Relaxed surfaces of IrCo2B (Pnma)

Miller indices refer to the conventional cell with roughly a = 5.3 Å, b = 6.8 Å, c = 4.5 Å. A slab's termination, or an adsorbate's site, needn't be the most stable one. Unless it was free, the lattice is the bulk crystal's, which may come from another functional.

A (110) slab (8 B, 16 Co and 8 Ir atoms, net moment 30.4 μB), relaxed in r2SCAN:
32
Lattice="4.4573 0 0 0 8.7424 0 0 0 21.7733" pbc="T T F"
B 1.766 1.616 7.328
Co 0.667 8.666 7.296
Co 1.618 3.621 7.744
Ir 1.637 6.219 7.717
Ir 3.872 2.101 7.798
Co 3.84 4.775 7.846
B 3.98 6.822 7.893
Co 2.86 8.506 8.215
Co 1.574 1.566 9.339
B 0.37 3.226 9.327
Ir 0.574 7.853 9.667
Co 0.692 5.226 9.846
Co 2.905 6.366 9.838
Ir 2.85 3.722 9.965
B 2.6 8.383 10.244
Co 3.807 1.287 10.363
Co 0.65 3.135 11.41
B 1.857 4.782 11.529
Ir 1.607 0.7 11.808
Co 1.552 6.798 11.936
Co 3.765 7.939 11.928
Ir 3.883 5.312 12.106
B 4.088 1.197 12.446
Co 2.883 2.856 12.435
Co 1.597 4.658 13.559
B 0.478 6.343 13.881
Co 0.617 8.389 13.927
Co 2.84 0.801 14.029
Ir 0.586 2.321 13.975
Ir 2.821 6.945 14.056
B 2.691 2.806 14.446
Co 3.791 4.498 14.477

A (110) slab with H2O added as an adsorbate (16 B, 32 Co, 2 H, 16 Ir and 1 O atoms, net moment 61 μB), relaxed in r2SCAN with the first 32 atoms held:
67
Lattice="-8.9146 0 0 -4.4573 -8.7424 0 0 0 21.7733" pbc="T T F"
Co -8.248 -0.076 6.046
Co -3.791 -0.076 6.046
B -11.606 -7.126 6.078
B -7.149 -7.126 6.078
Ir -9.5 -6.641 6.548
Ir -5.043 -6.641 6.548
Co -7.297 -5.121 6.494
Co -2.84 -5.121 6.494
Ir -7.278 -2.523 6.467
Ir -2.821 -2.523 6.467
Co -9.531 -3.967 6.596
Co -5.074 -3.967 6.596
B -9.392 -1.921 6.643
B -4.935 -1.921 6.643
Co -6.054 -0.236 6.965
Co -1.597 -0.236 6.965
Co -11.798 -7.176 8.089
Co -7.341 -7.176 8.089
B -8.545 -5.517 8.077
B -4.088 -5.517 8.077
Ir -8.341 -0.89 8.417
Ir -3.883 -0.89 8.417
Co -8.222 -3.517 8.596
Co -3.765 -3.517 8.596
Co -6.01 -2.376 8.588
Co -1.552 -2.376 8.588
Ir -10.521 -5.02 8.715
Ir -6.064 -5.02 8.715
B -6.314 -0.36 8.994
B -1.857 -0.36 8.994
Co -9.565 -7.455 9.113
Co -5.108 -7.455 9.113
Co -8.252 -5.616 10.152
Co -3.825 -5.599 10.155
B -7.054 -3.958 10.286
B -2.59 -3.956 10.277
Ir -11.81 -8.049 10.543
Ir -7.261 -8.028 10.575
Co -7.354 -1.949 10.67
Co -2.907 -1.937 10.658
Co -5.153 -0.78 10.678
Co -0.683 -0.837 10.655
Ir -9.487 -3.453 10.897
Ir -5.023 -3.411 10.853
Co -10.523 -5.923 11.13
B -4.894 -7.565 11.229
B -9.247 -7.534 11.183
Co -6.026 -5.846 11.219
Co -2.803 -4.05 12.309
Co -7.333 -4.048 12.316
B -3.992 -2.382 12.627
B -8.479 -2.341 12.566
Co -10.549 -7.939 12.744
Ir -8.412 -6.368 12.731
Ir -3.81 -6.382 12.688
Co -8.334 -0.314 12.678
Co -3.86 -0.3 12.7
Ir -6.103 -1.777 12.802
Ir -1.689 -1.718 12.792
Co -6.101 -7.824 12.859
B -10.619 -5.877 13.141
B -6.359 -5.827 13.228
Co -5.119 -4.249 13.214
Co -9.577 -4.098 13.409
O -8.867 -3.893 15.341
H -8.15 -4.545 15.376
H -8.433 -3.032 15.398

A (110) slab with NH3 added as an adsorbate (16 B, 32 Co, 3 H, 16 Ir and 1 N atoms, net moment 60.8 μB), relaxed in r2SCAN with the first 32 atoms held:
68
Lattice="-8.9146 0 0 -4.4573 -8.7424 0 0 0 21.7733" pbc="T T F"
Co -8.248 -0.076 6.046
Co -3.791 -0.076 6.046
B -11.606 -7.126 6.078
B -7.149 -7.126 6.078
Ir -9.5 -6.641 6.548
Ir -5.043 -6.641 6.548
Co -7.297 -5.121 6.494
Co -2.84 -5.121 6.494
Ir -7.278 -2.523 6.467
Ir -2.821 -2.523 6.467
Co -9.531 -3.967 6.596
Co -5.074 -3.967 6.596
B -9.392 -1.921 6.643
B -4.935 -1.921 6.643
Co -6.054 -0.236 6.965
Co -1.597 -0.236 6.965
Co -11.798 -7.176 8.089
Co -7.341 -7.176 8.089
B -8.545 -5.517 8.077
B -4.088 -5.517 8.077
Ir -8.341 -0.89 8.417
Ir -3.883 -0.89 8.417
Co -8.222 -3.517 8.596
Co -3.765 -3.517 8.596
Co -6.01 -2.376 8.588
Co -1.552 -2.376 8.588
Ir -10.521 -5.02 8.715
Ir -6.064 -5.02 8.715
B -6.314 -0.36 8.994
B -1.857 -0.36 8.994
Co -9.565 -7.455 9.113
Co -5.108 -7.455 9.113
Co -8.275 -5.606 10.155
Co -3.8 -5.608 10.156
B -7.049 -3.961 10.282
B -2.595 -3.957 10.281
Ir -7.333 -8.044 10.547
Ir -11.739 -8.033 10.563
Co -7.365 -1.941 10.663
Co -2.899 -1.948 10.674
Co -5.146 -0.823 10.666
Co -0.697 -0.79 10.678
Ir -9.481 -3.417 10.851
Ir -5.031 -3.445 10.893
Co -6.052 -5.908 11.149
B -9.319 -7.55 11.214
B -4.808 -7.541 11.19
Co -10.487 -5.862 11.202
Co -7.265 -4.058 12.32
Co -2.874 -4.068 12.315
B -8.444 -2.388 12.626
B -4.009 -2.36 12.582
Ir -8.3 -6.392 12.71
Ir -3.919 -6.388 12.725
Co -8.316 -0.316 12.69
Co -3.86 -0.326 12.675
Co -10.551 -7.872 12.821
Co -6.087 -7.934 12.761
Ir -1.646 -1.786 12.804
Ir -6.135 -1.742 12.796
B -10.742 -5.878 13.218
B -6.19 -5.893 13.156
Co -9.576 -4.242 13.213
Co -5.116 -4.152 13.381
N -4.647 -3.926 15.358
H -3.847 -4.523 15.544
H -4.388 -2.97 15.573
H -5.404 -4.206 15.97
